Relaxed structures from a DFT study of these cases:
- cleavage on the (0001) plane of WC (P-6m2); WC-type structure
- the (0001) surface of WC (P-6m2); WC-type structure

They can include metastable forms, forms that only their symmetry keeps from distorting, and reference structures, such as a clean host or a free molecule. Many lattices were held, and may come from another functional. Learned potentials proposed many of the starting structures, and made any amorphous part.

The crystal (WC), relaxed in r2SCAN with the lattice free:
{"group": "P-6m2", "cell": {"a": 2.912, "c": 2.836}, "sites": [["C", "1d", "1/3", "2/3", 0.5], ["W", "1a", 0, 0, 0]]}

A slab (6 C and 6 W atoms), relaxed in r2SCAN with the first 4 atoms held:
12
Lattice="2.9118 0 0 1.4559 2.5217 0 0 0 28.1" pbc="T T F"
W 0 0 11.921
C 2.912 1.681 13.339
W 0 0 14.757
C 2.912 1.681 16.175
W 0 0 6.287
C 2.912 1.681 7.641
W 0 0 9.083
C 2.912 1.681 10.493
W 0 0 17.6
C 2.912 1.681 18.977
W 0 0 20.49
C 2.912 1.681 21.573

The crystal (WC), relaxed in PBEsol with the lattice free:
{"group": "P-6m2", "cell": {"a": 2.899, "c": 2.828}, "sites": [["C", "1d", "1/3", "2/3", 0.5], ["W", "1a", 0, 0, 0]]}

The crystal (WC), relaxed in RPBE with the lattice free:
{"group": "P-6m2", "cell": {"a": 2.933, "c": 2.857}, "sites": [["C", "1d", "1/3", "2/3", 0.5], ["W", "1a", 0, 0, 0]]}

A slab (24 C and 24 W atoms), relaxed in r2SCAN with the first 16 atoms held:
48
Lattice="5.8236 0 0 2.9118 5.0434 0 0 0 28.1" pbc="T T F"
W 0 0 11.921
W 2.912 0 11.921
W 1.456 2.522 11.921
W 4.368 2.522 11.921
C 2.912 1.681 13.339
C 5.824 1.681 13.339
C 4.368 4.203 13.339
C 7.28 4.203 13.339
W 0 0 14.757
W 2.912 0 14.757
W 1.456 2.522 14.757
W 4.368 2.522 14.757
C 2.912 1.681 16.175
C 5.824 1.681 16.175
C 4.368 4.203 16.175
C 7.28 4.203 16.175
W 0 0 6.288
W 2.912 0 6.288
W 1.456 2.522 6.288
W 4.368 2.522 6.288
C 2.912 1.681 7.642
C 5.824 1.681 7.642
C 4.368 4.203 7.642
C 7.28 4.203 7.642
W 0 0 9.084
W 2.912 0 9.084
W 1.456 2.522 9.084
W 4.368 2.522 9.084
C 2.912 1.681 10.493
C 5.824 1.681 10.493
C 4.368 4.203 10.493
C 7.28 4.203 10.493
W 0 0 17.6
W 2.912 0 17.6
W 1.456 2.522 17.6
W 4.368 2.522 17.6
C 2.912 1.681 18.976
C 5.824 1.681 18.976
C 4.368 4.203 18.976
C 7.28 4.203 18.976
W 0 0 20.489
W 2.912 0 20.489
W 1.456 2.522 20.489
W 4.368 2.522 20.489
C 2.912 1.681 21.571
C 5.824 1.681 21.571
C 4.368 4.203 21.571
C 7.28 4.203 21.571

A slab (24 C and 24 W atoms), relaxed in r2SCAN with the first 12 atoms held:
48
Lattice="5.8236 0 0 2.9118 5.0434 0 0 0 29.5" pbc="T T F"
W 0 0 13.339
W 2.912 0 13.339
W 1.456 2.522 13.339
W 4.368 2.522 13.339
C 2.912 1.681 14.757
C 5.824 1.681 14.757
C 4.368 4.203 14.757
C 7.28 4.203 14.757
W 0 0 16.175
W 2.912 0 16.175
W 1.456 2.522 16.175
W 4.368 2.522 16.175
C 5.824 1.838 6.341
C 5.824 3.215 6.322
W 5.824 0.122 7.648
W 5.824 4.905 7.603
W 1.535 2.531 7.736
W 4.29 2.53 7.736
C 4.364 4.218 9.049
C 7.283 4.218 9.049
C 2.912 1.647 9.121
C 5.824 1.682 9.091
W 5.824 0.007 10.496
W 1.465 2.525 10.513
W 4.359 2.525 10.513
W 5.824 5.036 10.491
C 2.912 1.676 11.917
C 5.824 1.681 11.913
C 4.366 4.209 11.915
C 7.282 4.209 11.915
C 2.908 1.676 17.599
C 5.828 1.684 17.597
C 4.368 4.203 17.6
C 7.273 4.202 17.599
W 5.817 0.006 19.001
W 1.462 2.525 19.022
W 4.37 2.512 19.001
W 5.817 5.04 19.018
C 5.853 1.698 20.393
C 4.367 4.202 20.423
C 2.901 1.67 20.465
C 7.265 4.198 20.465
W 5.777 0.063 21.778
W 4.399 2.449 21.778
W 1.576 2.591 21.91
W 5.718 4.982 21.866
C 3.04 3.436 23.192
C 4.233 4.124 23.173

A slab (24 C and 24 W atoms), relaxed in r2SCAN with the first 12 atoms held:
48
Lattice="5.8236 0 0 2.9118 5.0434 0 0 0 29.5" pbc="T T F"
W 0 0 13.339
W 2.912 0 13.339
W 1.456 2.522 13.339
W 4.368 2.522 13.339
C 2.912 1.681 14.757
C 5.824 1.681 14.757
C 4.368 4.203 14.757
C 7.28 4.203 14.757
W 0 0 16.175
W 2.912 0 16.175
W 1.456 2.522 16.175
W 4.368 2.522 16.175
C 5.824 2.513 5.824
C 5.824 1.246 6.2
C 5.824 3.786 6.164
W 2.912 0.031 7.691
W 1.47 2.512 7.675
W 4.354 2.512 7.675
W 2.912 4.978 7.691
C 5.824 1.677 9.046
C 2.912 1.704 9.101
C 4.386 4.215 9.058
C 7.261 4.215 9.058
W 2.912 0.008 10.506
W 4.371 2.524 10.5
W 7.277 2.524 10.5
W 2.912 5.038 10.506
C 2.912 1.682 11.912
C 5.824 1.68 11.906
C 4.367 4.202 11.91
C 7.281 4.202 11.91
C 2.912 1.681 17.598
C 5.824 1.684 17.593
C 4.371 4.201 17.593
C 7.277 4.201 17.593
W 4.37 2.522 19.014
W 7.277 2.522 19.014
W 2.912 5.042 19.004
W 5.824 5.04 19.014
C 2.912 1.68 20.424
C 5.824 1.666 20.434
C 4.356 4.208 20.434
C 7.291 4.208 20.434
W 2.912 5.042 21.761
W 2.912 0.013 21.854
W 1.469 2.513 21.854
W 4.355 2.513 21.854
C 2.912 1.679 22.995
